Relaxed point defects in InGeF7 (P21)

Each is one defect in a periodic cell, named by the atoms that it adds and removes. Nearby atoms may have rearranged, and its site needn't be the most stable one. Unless it was free, the lattice is the bulk crystal's, which may come from another functional.

One F vacancy (F55Ge8In8, charge +1), loosely relaxed in r2SCAN:
71
Lattice="-3.7136 5.2556 -7.3823 -3.7136 -5.2556 -7.3823 -11.0177 0 0.6179" pbc="T T T"
F -11.304 -0.372 -12.605
Ge -9.768 -1.357 -12.538
F -8.754 0.162 -12.386
Ge -15.22 -1.361 -12.342
F -16.835 -0.484 -12.292
F -14.293 0.179 -12.207
F -6.793 1.483 -11.038
F -12.236 1.362 -10.81
F -9.915 -1.375 -10.735
F -15.372 -1.395 -10.519
F -8.445 0.372 -9.486
F -5.983 -0.186 -9.437
F -7.885 -2.379 -9.327
F -7.837 2.927 -9.291
F -13.957 0.403 -9.238
Ge -6.947 1.366 -9.228
F -5.32 -2.931 -9.091
F -11.467 -0.212 -9.07
F -5.34 2.235 -9.111
F -13.379 2.891 -9.063
Ge -12.401 1.359 -9.006
F -10.833 2.306 -8.961
F -10.929 -2.94 -8.755
F -13.523 -2.438 -8.679
In -9.656 -1.22 -8.558
In -9.618 4.023 -8.587
In -15.195 -1.145 -8.437
In -15.144 4.01 -8.261
F -4.021 -4.86 -7.468
F -7.002 -4.058 -7.503
F -7.001 1.159 -7.481
F -12.479 1.237 -7.256
F -9.531 -4.929 -7.2
F -9.569 0.338 -7.18
F -12.539 -4.163 -7.139
F -6.042 -1.309 -7.046
F -8.919 2.929 -6.983
F -8.924 -2.263 -6.939
F -5.946 3.861 -6.916
F -14.725 -0.138 -6.76
F -14.495 2.849 -6.686
F -11.472 3.835 -6.718
F -11.499 -1.352 -6.616
In -3.287 1.338 -5.888
In -3.301 -4.053 -5.745
In -8.788 -3.876 -5.61
In -8.813 1.352 -5.576
F -4.427 -2.294 -5.448
Ge -6.008 -1.308 -5.281
F -6.938 -2.867 -5.199
F -7.566 -0.352 -5.155
F -5.017 0.219 -5.164
F -7.013 2.354 -5.116
F -4.537 2.897 -4.986
F -12.673 -2.8 -4.945
Ge -11.546 -1.327 -4.858
F -12.461 2.34 -4.903
F -13.037 -0.293 -4.811
F -10.139 -2.451 -4.689
F -10.45 0.119 -4.699
F -10.008 2.924 -4.726
F -2.975 1.425 -3.666
F -5.96 -1.417 -3.485
F -8.635 1.524 -3.283
F -11.715 -1.431 -3.056
F -4.681 0.337 -2.131
F -2.18 -0.177 -1.956
Ge -3.191 1.351 -1.875
F -10.209 0.291 -1.782
F -7.681 -0.181 -1.74
Ge -8.721 1.309 -1.509

One Ge vacancy (F56Ge7In8, charge -4), loosely relaxed in r2SCAN:
71
Lattice="-3.7136 5.2556 -7.3823 -3.7136 -5.2556 -7.3823 -11.0177 0 0.6179" pbc="T T T"
F -11.247 -0.263 -12.686
Ge -9.809 -1.291 -12.593
F -8.655 0.132 -12.487
F -16.843 -0.427 -12.372
Ge -15.221 -1.227 -12.24
F -14.332 0.356 -12.173
F -6.779 1.285 -10.982
F -9.938 -1.308 -10.779
F -12.203 1.219 -10.71
F -15.449 -1.17 -10.427
F -7.992 -2.501 -9.48
F -8.491 0.227 -9.504
F -5.354 -2.92 -9.275
F -6.064 -0.324 -9.269
F -8.011 2.78 -9.306
Ge -7.021 1.251 -9.21
F -10.831 -3.086 -9.142
F -13.403 -2.393 -9.119
F -13.932 0.35 -9.134
F -11.511 -0.337 -8.955
Ge -12.358 1.299 -8.952
F -5.515 2.166 -8.926
F -13.209 2.87 -8.913
F -10.763 2.224 -8.84
In -9.695 -1.352 -8.485
In -9.668 4.081 -8.481
In -15.178 -1.183 -8.256
In -15.143 3.951 -8.271
F -6.884 -4.036 -7.569
F -4.168 0.407 -7.566
F -3.959 -4.98 -7.493
F -7.195 1.082 -7.451
F -12.486 -4.077 -7.315
F -9.646 0.349 -7.293
F -12.47 1.15 -7.19
F -9.459 -4.752 -7.138
F -8.333 -2.043 -7.096
F -5.964 3.843 -6.98
F -5.843 -1.441 -6.91
F -8.936 3 -6.934
F -14.47 -2.354 -6.775
F -10.736 -2.207 -6.846
F -14.41 2.928 -6.627
F -11.373 3.907 -6.641
In -3.238 -3.824 -5.891
In -3.229 1.316 -5.916
In -9.332 -3.265 -5.633
In -8.935 1.331 -5.608
F -7.517 -0.287 -5.252
Ge -6.06 -1.361 -5.151
F -7.121 2.437 -5.17
F -7.052 -2.862 -5.13
F -13.412 -0.415 -5.001
F -5.059 0.144 -5.023
F -4.648 2.836 -5.038
F -12.495 -3.082 -4.895
F -4.578 -2.412 -4.935
F -10.629 0.67 -4.884
F -12.464 2.491 -4.804
F -9.943 3.205 -4.59
F -9.461 -1.859 -4.299
F -3.032 1.392 -3.708
F -8.543 1.293 -3.442
F -6.205 -1.355 -3.327
F -11.714 -1.736 -2.759
F -4.683 0.254 -2.088
F -2.22 -0.197 -2.002
F -10.236 0.336 -1.852
Ge -3.182 1.32 -1.925
F -7.743 -0.263 -1.677
Ge -8.738 1.306 -1.677

One Ge vacancy (F56Ge7In8, charge -3, atomic moments summing to 0.9 μB), loosely relaxed in r2SCAN:
71
Lattice="-3.7136 5.2556 -7.3823 -3.7136 -5.2556 -7.3823 -11.0177 0 0.6179" pbc="T T T"
Ge -9.747 -1.312 -12.576
F -11.204 -0.365 -12.579
F -8.621 0.143 -12.424
F -16.851 -0.461 -12.272
Ge -15.268 -1.368 -12.232
F -14.353 0.197 -12.145
F -6.646 1.354 -11.007
F -9.803 -1.45 -10.755
F -12.487 1.588 -10.788
F -15.381 -1.344 -10.421
F -8.41 0.259 -9.57
F -11.384 -0.115 -9.355
F -7.856 -2.356 -9.262
F -5.96 -0.294 -9.313
F -7.922 2.783 -9.293
Ge -6.862 -3.875 -9.178
F -5.265 -2.937 -9.198
F -13.907 0.328 -9.165
Ge -6.942 1.257 -9.22
F -10.754 -3.146 -9.115
F -13.286 -2.376 -9.082
Ge -12.382 1.395 -9.051
F -5.432 2.147 -8.893
F -10.778 2.332 -8.937
F -13.252 2.953 -8.814
In -9.731 -1.242 -8.59
In -9.659 4.104 -8.495
In -15.088 -1.219 -8.226
In -15.156 3.949 -8.182
F -4.077 0.34 -7.535
F -7.143 1.043 -7.461
F -3.843 -4.996 -7.425
F -6.848 -3.97 -7.445
F -9.604 0.434 -7.355
F -12.302 -4.067 -7.287
F -12.357 1.087 -7.313
F -11.304 -1.668 -7.173
F -9.748 -4.782 -7.14
F -8.913 -2.289 -6.983
F -5.874 3.858 -6.966
F -5.842 -1.455 -6.914
F -8.905 3.023 -6.938
F -14.36 -2.409 -6.717
F -14.389 2.856 -6.584
F -11.482 3.823 -6.623
In -10.527 -3.173 -5.942
In -3.266 -3.848 -5.796
In -3.291 1.269 -5.829
In -8.797 1.314 -5.679
F -7.547 -0.366 -5.268
F -7.005 2.364 -5.201
Ge -6.024 -1.384 -5.143
F -5.091 0.187 -5.075
F -12.362 -3.128 -4.954
F -6.92 -2.865 -5.029
F -4.565 2.862 -5.017
F -4.434 -2.309 -4.923
F -13.304 -0.385 -4.925
F -10.351 0.082 -4.924
F -12.46 2.332 -4.79
F -10.032 2.916 -4.687
F -9.779 -1.774 -4.513
F -3.08 1.437 -3.589
F -8.55 1.316 -3.483
F -6.082 -1.23 -3.313
F -11.713 -1.652 -2.711
F -2.21 -0.159 -1.902
F -4.673 0.357 -1.95
F -10.22 0.413 -1.774
F -7.788 -0.292 -1.734
Ge -8.679 1.301 -1.701

One In vacancy (F56Ge8In7, charge -3), loosely relaxed in r2SCAN:
71
Lattice="-3.7136 5.2556 -7.3823 -3.7136 -5.2556 -7.3823 -11.0177 0 0.6179" pbc="T T T"
Ge -9.769 -1.263 -12.555
F -11.43 -0.411 -12.61
F -8.939 0.241 -12.396
F -16.739 -0.398 -12.31
Ge -15.285 -1.324 -12.244
F -14.156 0.127 -12.133
F -6.755 1.4 -11.02
F -9.989 -1.372 -10.728
F -12.22 1.332 -10.746
F -15.353 -1.383 -10.408
F -8.406 0.25 -9.456
F -7.931 -2.442 -9.36
F -5.91 -0.238 -9.339
Ge -6.897 1.327 -9.311
F -7.973 2.836 -9.302
F -5.412 -3.003 -9.219
F -13.308 -2.414 -9.165
F -13.932 0.337 -9.185
F -5.35 2.332 -9.13
F -11.464 -0.235 -9.019
Ge -12.432 1.319 -8.953
F -13.382 2.852 -9.04
F -10.771 -3.019 -8.929
F -10.848 2.242 -8.876
In -9.654 -1.242 -8.556
In -9.648 3.989 -8.546
In -15.156 -1.257 -8.226
In -15.152 4.075 -8.218
F -4.088 -4.904 -7.632
F -7.048 -4.095 -7.512
F -4.095 0.434 -7.51
F -6.993 1.197 -7.549
F -9.541 -4.932 -7.183
F -12.363 -4.043 -7.241
F -9.52 0.35 -7.189
F -12.485 1.186 -7.2
F -8.891 -2.312 -6.978
F -5.969 -1.408 -6.96
F -8.92 2.932 -6.931
F -6.029 3.827 -6.934
F -14.209 -2.089 -6.741
F -11.355 -1.393 -6.654
F -14.393 2.933 -6.649
F -11.379 3.76 -6.634
In -3.344 1.39 -5.875
In -8.814 -3.876 -5.569
In -8.815 1.356 -5.542
F -7.572 -0.369 -5.292
Ge -5.969 -1.331 -5.187
F -7.021 -2.851 -5.131
F -5.121 0.308 -5.107
F -7.019 2.41 -5.139
F -4.566 2.947 -4.969
F -4.48 -2.163 -4.931
Ge -11.568 -1.382 -4.876
F -13.043 -0.286 -4.941
F -12.439 -2.867 -4.823
F -10.512 0.144 -4.78
F -12.503 2.333 -4.804
F -9.963 -2.313 -4.658
F -10.074 2.86 -4.644
F -3.093 1.326 -3.698
F -6.265 -1.285 -3.372
F -8.429 1.287 -3.401
F -11.656 -1.285 -3.041
F -4.766 0.319 -2.107
F -2.342 -0.281 -2.014
F -10.137 0.314 -1.884
Ge -3.228 1.289 -1.886
F -7.716 -0.272 -1.651
Ge -8.669 1.317 -1.582

One In vacancy (F56Ge8In7, charge -2, atomic moments summing to 0.9 μB), loosely relaxed in r2SCAN:
71
Lattice="-3.7136 5.2556 -7.3823 -3.7136 -5.2556 -7.3823 -11.0177 0 0.6179" pbc="T T T"
F -11.384 -0.379 -12.632
Ge -9.736 -1.232 -12.529
F -8.886 0.262 -12.352
Ge -15.286 -1.31 -12.277
F -16.747 -0.39 -12.342
F -14.171 0.142 -12.165
F -6.707 1.431 -11.003
F -12.271 1.314 -10.751
F -9.983 -1.35 -10.715
F -15.331 -1.382 -10.433
F -7.954 -2.453 -9.397
F -8.344 0.228 -9.447
F -5.444 -3.008 -9.348
F -5.824 -0.201 -9.304
Ge -6.87 1.334 -9.296
F -7.953 2.833 -9.29
F -13.951 0.32 -9.136
F -5.311 2.327 -9.092
F -13.294 -2.356 -8.995
F -11.469 -0.223 -9.011
Ge -12.448 1.321 -8.957
F -13.407 2.863 -9.045
F -10.76 -3.003 -8.92
F -10.865 2.254 -8.921
In -9.646 -1.21 -8.545
In -9.66 3.973 -8.547
In -15.147 -1.367 -8.268
In -15.155 4.081 -8.242
F -4.166 -4.809 -7.475
F -7.02 -4.057 -7.539
F -6.956 1.211 -7.53
F -3.822 0.031 -7.395
F -9.525 -4.927 -7.204
F -12.325 -4.05 -7.205
F -9.518 0.39 -7.2
F -12.483 1.247 -7.203
F -8.889 -2.297 -6.979
F -6.026 -1.39 -6.981
F -14.708 -2.859 -6.855
F -8.888 2.962 -6.931
F -5.914 3.915 -6.925
F -11.362 -1.369 -6.665
F -14.469 2.908 -6.683
F -11.39 3.77 -6.67
In -3.352 1.37 -5.878
In -8.808 -3.869 -5.581
In -8.79 1.386 -5.554
F -7.602 -0.351 -5.252
Ge -5.989 -1.301 -5.206
F -5.18 0.371 -5.187
F -6.997 2.451 -5.151
F -7.01 -2.839 -5.129
F -4.445 -2.061 -5.017
F -4.533 2.962 -4.962
F -12.484 -2.791 -4.853
Ge -11.537 -1.349 -4.876
F -13.009 -0.263 -4.948
F -10.478 0.16 -4.774
F -12.537 2.36 -4.818
F -9.975 -2.317 -4.659
F -10.087 2.87 -4.678
F -3.134 1.237 -3.722
F -6.227 -1.277 -3.388
F -8.521 1.369 -3.355
F -11.632 -1.242 -3.034
F -4.761 0.281 -2.11
F -2.288 -0.259 -1.971
Ge -3.266 1.284 -1.913
F -7.731 -0.257 -1.691
F -10.187 0.385 -1.726
Ge -8.631 1.335 -1.546

One interstitial F atom (F57Ge8In8, charge +1), loosely relaxed in r2SCAN:
73
Lattice="-3.7136 5.2556 -7.3823 -3.7136 -5.2556 -7.3823 -11.0177 0 0.6179" pbc="T T T"
F -11.307 -0.381 -12.668
Ge -9.76 -1.338 -12.578
F -16.826 -0.386 -12.398
F -8.767 0.18 -12.41
Ge -15.26 -1.341 -12.332
F -14.273 0.184 -12.213
F -6.685 1.369 -11.035
F -9.953 -1.348 -10.776
F -12.259 1.337 -10.792
F -15.491 -1.273 -10.531
F -8.457 0.375 -9.512
F -7.9 -2.399 -9.371
F -6.014 -0.241 -9.318
F -7.861 2.88 -9.348
F -5.369 -2.943 -9.191
F -13.914 0.32 -9.24
Ge -6.931 1.338 -9.228
F -13.56 -2.508 -9.145
F -5.346 2.222 -9.064
F -11.438 -0.23 -9.031
Ge -12.404 1.33 -8.984
F -13.404 2.836 -9.024
F -10.84 2.266 -8.917
F -10.987 -2.905 -8.835
In -9.587 -1.248 -8.656
In -9.635 4.011 -8.586
In -15.181 -1.179 -8.419
In -15.159 4.004 -8.139
F -7.017 -4.023 -7.507
F -3.946 0.207 -7.475
F -7.07 1.157 -7.479
F -4.05 -4.904 -7.431
F -9.537 -4.954 -7.201
F -12.562 -4.104 -7.233
F -12.492 1.18 -7.228
F -9.585 0.228 -7.131
F -9.073 -2.335 -6.981
F -8.948 2.907 -6.99
F -5.922 3.836 -6.958
F -5.994 -1.413 -6.944
F -14.613 -2.407 -6.765
F -12.998 -1.663 -6.843
F -11.469 3.805 -6.703
F -11.466 -1.183 -6.57
F -14.399 2.911 -6.609
In -3.332 1.351 -5.861
In -3.336 -3.942 -5.779
In -8.81 -3.9 -5.604
In -8.811 1.365 -5.592
Ge -6.048 -1.322 -5.193
F -7.611 -0.37 -5.222
F -7.003 2.373 -5.159
F -7.021 -2.868 -5.139
F -5.038 0.191 -5.092
F -4.518 -2.334 -5.024
F -4.547 2.917 -4.966
F -12.507 2.361 -4.855
F -12.514 -2.846 -4.841
F -10.083 -2.331 -4.664
F -13.07 -0.346 -4.741
F -10.55 0.165 -4.652
F -10.059 2.905 -4.688
Ge -11.551 -1.315 -4.638
F -3.025 1.361 -3.682
F -6.158 -1.342 -3.394
F -8.549 1.331 -3.403
F -11.757 -1.48 -2.898
F -4.688 0.314 -2.116
F -2.194 -0.197 -1.934
Ge -3.195 1.326 -1.883
F -10.222 0.218 -1.802
F -7.711 -0.209 -1.69
Ge -8.752 1.284 -1.61

One interstitial F atom (F57Ge8In8, charge -1), loosely relaxed in r2SCAN:
73
Lattice="-3.7136 5.2556 -7.3823 -3.7136 -5.2556 -7.3823 -11.0177 0 0.6179" pbc="T T T"
F -11.265 -0.319 -12.726
Ge -9.669 -1.224 -12.619
F -8.714 0.307 -12.601
Ge -15.232 -1.282 -12.166
F -16.593 -0.116 -12.057
F -14.066 0.13 -12.137
F -6.86 1.389 -11.132
F -9.899 -1.176 -10.83
F -12.223 1.27 -10.709
F -15.207 -1.357 -10.376
F -5.795 -2.605 -9.559
F -8.264 -2.679 -9.476
F -8.217 0.076 -9.477
F -5.69 -0.058 -9.398
F -8.083 2.668 -9.365
Ge -6.873 1.309 -9.338
F -5.494 2.493 -9.33
F -13.374 -2.415 -9.028
F -11.432 -0.271 -8.981
F -13.918 0.294 -9.001
F -13.33 2.851 -9.023
F -10.821 -2.963 -8.904
Ge -12.422 1.278 -8.908
F -10.84 2.24 -8.859
In -9.623 -1.232 -8.541
In -9.668 3.974 -8.54
In -15.08 3.995 -8.23
In -15.167 -1.459 -8.046
F -4.506 -3.397 -7.717
F -7.047 -3.989 -7.559
F -6.933 1.241 -7.564
F -4.113 0.153 -7.341
F -9.554 -4.879 -7.238
F -12.388 -3.987 -7.183
F -9.463 0.406 -7.235
F -12.404 1.215 -7.14
F -6.082 -1.37 -6.964
F -5.883 3.927 -7.007
F -8.844 -2.257 -6.942
F -14.631 2.545 -6.85
F -8.87 3.032 -6.909
F -11.27 -1.406 -6.588
F -11.495 3.891 -6.556
F -14.368 4.985 -6.594
F -13.783 -1.9 -6.511
In -3.193 -3.747 -6.105
In -3.326 1.311 -5.864
In -8.785 -3.871 -5.601
In -8.739 1.416 -5.593
Ge -6.055 -1.299 -5.194
F -7.642 -0.37 -5.223
F -6.932 2.464 -5.173
F -6.975 -2.877 -5.116
F -4.494 -2.203 -5.107
F -5.176 0.279 -5.066
F -4.46 3.02 -5.024
Ge -11.421 -1.301 -4.832
F -12.883 -0.22 -4.849
F -12.68 2.555 -4.751
F -12.392 -2.823 -4.701
F -10.367 0.177 -4.75
F -10.107 2.809 -4.701
F -9.932 -2.346 -4.612
F -3.182 1.14 -3.743
F -6.213 -1.325 -3.388
F -8.474 1.368 -3.374
F -11.542 -1.263 -3.025
F -4.531 0.023 -2.056
F -1.967 0.026 -1.926
Ge -3.254 1.313 -1.933
F -10.184 0.374 -1.727
F -7.733 -0.231 -1.641
Ge -8.662 1.345 -1.572

One interstitial Ge atom (F56Ge9In8, charge +4), loosely relaxed in r2SCAN:
73
Lattice="-3.7136 5.2556 -7.3823 -3.7136 -5.2556 -7.3823 -11.0177 0 0.6179" pbc="T T T"
Ge -15.392 0.645 -13.248
F -11.368 -0.335 -12.788
Ge -9.796 -1.317 -12.615
F -16.694 -0.346 -12.35
F -8.956 0.298 -12.4
F -14.421 0.044 -11.784
F -6.68 1.273 -11.177
F -12.335 1.245 -10.892
F -10.011 -1.354 -10.831
F -15.627 -1.623 -10.271
F -8.372 0.282 -9.604
F -7.856 2.789 -9.54
F -7.881 -2.45 -9.382
F -5.912 -0.26 -9.305
Ge -6.869 1.26 -9.348
F -13.455 -2.64 -9.154
F -13.946 0.103 -9.224
F -5.349 2.241 -9.228
F -11.489 -0.294 -9.122
Ge -12.494 1.22 -9.059
F -10.958 2.261 -9.096
F -13.564 2.679 -9.145
F -5.32 -3.048 -9.046
F -10.921 -3.029 -8.913
In -9.576 3.8 -8.879
In -9.639 -1.247 -8.712
In -15.158 3.961 -8.193
In -15.137 -1.283 -8.097
F -7.094 1.257 -7.576
F -3.999 0.37 -7.481
F -3.929 -4.944 -7.38
F -6.969 -3.974 -7.384
F -9.663 0.364 -7.366
F -12.618 -4.136 -7.271
F -12.473 1.186 -7.304
F -8.818 -2.158 -7.038
F -9.103 3.108 -7.036
F -5.893 3.847 -6.985
F -5.739 -1.496 -6.926
F -10.12 -4.314 -6.629
F -14.267 -2.345 -6.571
F -11.476 -1.531 -6.623
F -14.262 3 -6.61
F -11.378 4.073 -6.341
In -8.696 1.349 -5.892
In -3.332 1.421 -5.864
In -3.754 -3.718 -5.745
In -8.358 -3.576 -5.615
F -7.59 -0.445 -5.517
Ge -5.926 -1.075 -5.215
F -5.171 0.533 -5.206
F -7.051 2.413 -5.225
F -12.376 -3.225 -4.994
F -13.039 -0.353 -5.024
F -4.505 3.061 -4.985
F -6.616 -2.758 -4.915
Ge -11.411 -1.15 -4.917
F -10.413 0.306 -4.864
F -12.37 2.144 -4.889
F -4.328 -1.887 -4.824
F -10.018 -2.326 -4.741
F -9.831 2.847 -4.563
Ge -11.418 3.55 -4.535
F -8.359 1.054 -3.574
F -3.077 1.254 -3.64
F -6.248 -0.859 -3.453
F -11.762 -1.387 -3.2
F -2.214 -0.236 -1.885
Ge -8.657 1.208 -1.86
F -10.088 0.107 -1.843
Ge -3.176 1.311 -1.823
F -4.725 0.317 -1.725
F -7.619 -0.236 -1.399

One interstitial Ge atom (F56Ge9In8, charge +2), loosely relaxed in r2SCAN:
73
Lattice="-3.7136 5.2556 -7.3823 -3.7136 -5.2556 -7.3823 -11.0177 0 0.6179" pbc="T T T"
Ge -9.83 -1.333 -12.64
F -11.292 -0.302 -12.557
F -8.596 0.043 -12.489
F -16.847 -0.3 -12.36
Ge -15.235 -1.282 -12.315
F -14.278 0.231 -12.168
Ge -7.143 -1.141 -10.985
F -6.767 1.199 -11.034
F -9.714 -1.327 -10.797
F -12.243 1.399 -10.793
F -15.547 -1.247 -10.496
F -8.308 0.196 -9.452
F -7.954 2.831 -9.395
F -7.894 -2.389 -9.302
F -5.934 -0.214 -9.292
F -13.916 0.329 -9.272
F -5.366 -2.909 -9.191
Ge -6.895 1.415 -9.205
F -5.356 2.332 -9.243
F -13.411 -2.399 -9.129
F -11.463 -0.214 -9.12
F -13.401 2.868 -9.058
Ge -12.424 1.348 -9.004
F -10.875 -2.986 -8.916
F -10.865 2.281 -8.87
In -9.666 4.043 -8.561
In -9.788 -1.24 -8.455
In -15.059 -1.214 -8.318
In -15.088 4.048 -8.303
F -4.117 0.414 -7.637
F -4.113 -4.858 -7.542
F -6.951 -4.068 -7.497
F -6.967 1.262 -7.472
F -9.524 -4.898 -7.175
F -12.57 -4.017 -7.231
F -9.551 0.403 -7.235
F -12.555 1.163 -7.238
F -8.873 -2.27 -6.968
F -5.871 -1.449 -6.955
F -8.929 2.98 -6.951
F -6.057 3.869 -7.003
F -14.285 -2.101 -6.665
F -11.453 -1.406 -6.651
F -14.435 3.023 -6.663
F -11.486 3.868 -6.678
In -3.244 -3.758 -6.067
In -3.257 1.326 -6.044
In -8.813 -3.827 -5.575
In -8.849 1.375 -5.575
F -7.513 -0.308 -5.309
Ge -5.989 -1.319 -5.199
F -6.984 -2.847 -5.14
F -4.892 0.135 -5.12
F -7.075 2.42 -5.083
F -4.626 2.802 -5.113
F -4.517 -2.426 -4.992
Ge -11.524 -1.293 -4.876
F -13.084 -0.336 -4.912
F -12.494 -2.848 -4.795
F -10.566 0.243 -4.812
F -12.585 2.477 -4.837
F -10.02 -2.281 -4.687
F -10.082 2.939 -4.641
F -3.058 1.526 -3.663
F -6.158 -1.281 -3.399
F -8.54 1.305 -3.413
F -11.671 -1.306 -3.083
F -4.668 0.316 -2.1
F -2.184 -0.218 -2.046
Ge -3.161 1.279 -1.86
F -10.238 0.354 -1.836
F -7.76 -0.222 -1.639
Ge -8.721 1.322 -1.623

One interstitial Ge atom (F56Ge9In8, charge +3, atomic moments summing to 0.9 μB), loosely relaxed in r2SCAN:
73
Lattice="-3.7136 5.2556 -7.3823 -3.7136 -5.2556 -7.3823 -11.0177 0 0.6179" pbc="T T T"
F -11.29 -0.342 -12.53
F -8.662 0.042 -12.412
Ge -15.276 -1.264 -12.306
F -16.888 -0.294 -12.346
F -14.305 0.261 -12.183
F -6.913 1.088 -10.999
F -9.636 -1.305 -10.768
Ge -7.703 -0.934 -10.793
F -12.248 1.458 -10.799
F -15.54 -1.235 -10.5
F -7.794 -2.31 -9.459
F -8.39 0.163 -9.388
F -7.914 2.797 -9.381
F -5.284 -2.978 -9.255
F -6.034 -0.268 -9.323
F -13.913 0.372 -9.292
F -5.292 2.273 -9.322
F -11.464 -0.191 -9.189
Ge -6.83 1.42 -9.16
F -13.36 -2.378 -9.138
F -10.862 -2.99 -8.965
Ge -12.427 1.385 -9.009
F -13.369 2.919 -9.019
F -10.849 2.284 -8.857
In -9.64 4.05 -8.563
In -15.084 -1.2 -8.38
In -15.064 4.044 -8.27
In -10.035 -1.249 -8.177
F -4.12 0.41 -7.665
F -6.909 -4.024 -7.58
F -4.132 -4.896 -7.481
F -6.923 1.236 -7.444
F -12.537 1.132 -7.251
F -9.486 -4.909 -7.168
F -12.532 -3.987 -7.222
F -9.561 0.459 -7.199
F -8.81 -2.33 -7.034
F -5.87 -1.451 -6.981
F -6.041 3.819 -7.048
F -8.864 2.987 -6.95
F -14.248 -2.058 -6.732
F -11.499 3.897 -6.675
F -11.508 -1.435 -6.625
F -14.502 2.97 -6.634
In -3.148 -3.72 -6.163
In -3.232 1.286 -6.038
In -8.816 -3.842 -5.558
In -8.85 1.408 -5.535
F -7.513 -0.316 -5.316
Ge -6.143 3.895 -5.328
F -6.974 -2.867 -5.171
Ge -5.978 -1.332 -5.227
F -4.486 -2.447 -5.062
F -4.905 0.15 -5.15
F -7.001 2.381 -5.032
F -4.54 2.939 -4.991
F -13.105 -0.404 -4.901
F -12.568 2.46 -4.869
Ge -11.522 -1.286 -4.818
F -10.614 0.27 -4.838
F -12.458 -2.86 -4.716
F -9.985 -2.221 -4.749
F -10.081 2.981 -4.659
F -3.007 1.408 -3.727
F -6.111 -1.314 -3.42
F -8.568 1.28 -3.421
F -11.601 -1.292 -3.044
F -4.656 0.363 -2.113
F -2.177 -0.306 -2.034
Ge -3.082 1.24 -1.938
F -10.252 0.384 -1.78
F -7.746 -0.21 -1.644
Ge -8.723 1.319 -1.628

One interstitial In atom (F56Ge8In9, charge +3), loosely relaxed in r2SCAN:
73
Lattice="-3.7136 5.2556 -7.3823 -3.7136 -5.2556 -7.3823 -11.0177 0 0.6179" pbc="T T T"
F -11.27 -0.378 -12.678
Ge -9.72 -1.326 -12.545
F -16.881 -0.335 -12.482
Ge -15.329 -1.329 -12.363
F -8.724 0.2 -12.421
F -14.379 0.328 -12.245
F -6.409 1.28 -11.044
F -9.918 -1.308 -10.755
F -12.45 1.189 -10.79
F -15.51 -0.909 -10.574
In -15.109 1.443 -10.498
F -8.339 0.277 -9.545
F -7.923 -2.422 -9.362
F -7.784 2.809 -9.406
F -5.397 -2.964 -9.302
F -5.861 -0.214 -9.271
Ge -6.913 1.28 -9.194
F -5.184 2.202 -9.245
F -13.627 2.583 -9.181
F -11.458 -0.295 -9.06
F -13.961 0.202 -9.129
F -13.646 -2.521 -9.046
Ge -12.344 1.245 -8.955
F -10.896 2.283 -9.025
F -10.993 -2.948 -8.852
In -9.627 -1.284 -8.593
In -9.677 4.039 -8.574
In -15.216 -1.375 -8.019
In -15.247 4.149 -8.029
F -4.239 -4.639 -7.533
F -6.997 -4.043 -7.525
F -3.991 0.363 -7.489
F -6.897 1.228 -7.457
F -9.601 -4.927 -7.163
F -12.64 -4.108 -7.228
F -9.508 0.335 -7.226
F -12.448 1.21 -7.216
F -8.919 2.937 -7.027
F -8.903 -2.222 -6.918
F -5.839 -1.533 -6.897
F -5.848 3.839 -6.949
F -11.465 -1.415 -6.68
F -14.318 2.975 -6.671
F -11.5 3.808 -6.721
F -14.234 -2.188 -6.452
In -3.399 -3.857 -5.856
In -3.345 1.394 -5.853
In -8.625 -3.873 -5.735
In -8.786 1.401 -5.596
F -7.546 -0.359 -5.281
Ge -6.001 -1.313 -5.128
F -5.015 0.192 -5.091
F -6.977 2.395 -5.14
F -6.967 -2.867 -5.024
Ge -11.524 -1.245 -4.956
F -4.493 2.959 -4.962
F -12.456 -2.944 -4.857
F -13.05 -0.323 -4.894
F -4.507 -2.353 -4.843
F -10.121 -2.453 -4.655
F -10.478 0.172 -4.746
F -12.547 2.416 -4.732
F -10.09 3.022 -4.695
F -3.081 1.286 -3.707
F -8.636 1.37 -3.394
F -6.18 -1.28 -3.341
F -11.725 -1.549 -3.121
F -4.729 0.305 -2.075
F -2.257 -0.252 -2.006
Ge -3.234 1.308 -1.919
F -10.25 0.144 -1.801
F -7.774 -0.222 -1.678
Ge -8.793 1.29 -1.597
